Relaxed surfaces of LaWNb11O29 (Cm)

Miller indices refer to the conventional cell with roughly a = 20.7 Å, b = 3.9 Å, c = 15.7 Å, beta = 113.0°. A slab's termination, or an adsorbate's site, needn't be the most stable one. Unless it was free, the lattice is the bulk crystal's, which may come from another functional.

A (001) slab (1 La, 11 Nb, 29 O and 1 W atoms, net moment 0.5 μB), relaxed in r2SCAN with the first 20 atoms held:
42
Lattice="3.8776 0 0 -1.9388 10.4056 0 0 0 28.4238" pbc="T T F"
O 0 2.057 12.216
Nb 0 3.931 12.195
O 1.939 4.396 12.25
Nb 1.939 10.313 12.151
O 1.939 0.179 12.324
O 0 6.205 12.251
W 1.939 6.565 12.292
O 1.939 8.399 12.259
O 0 0.165 14.203
La 1.939 1.818 14.202
O 0 3.762 14.193
O 1.939 6.52 14.183
O 1.939 0.217 16.14
O 0 2.023 16.116
O 1.939 4.292 16.14
Nb 1.939 6.549 16.061
Nb 0 3.899 16.209
O 0 6.043 16.173
O 1.939 8.423 16.178
Nb 1.939 10.325 16.222
O 0 10.401 7.888
O 1.939 4.357 7.994
O 0 6.066 8.044
O 0 2.038 8.069
O 1.939 8.351 8.063
Nb 1.939 10.385 8.332
Nb 0 3.853 8.388
Nb 1.939 6.551 8.466
O 1.939 10.325 10.13
O 0 3.955 10.181
O 1.939 6.527 10.257
O 0 3.865 18.232
O 1.939 6.493 18.196
O 1.939 10.344 18.276
Nb 0 3.807 20.027
Nb 1.939 6.512 19.965
Nb 1.939 10.35 20.064
O 0 2.002 20.39
O 1.939 4.318 20.416
O 0 6.019 20.405
O 1.939 8.315 20.383
O 0 10.362 20.492
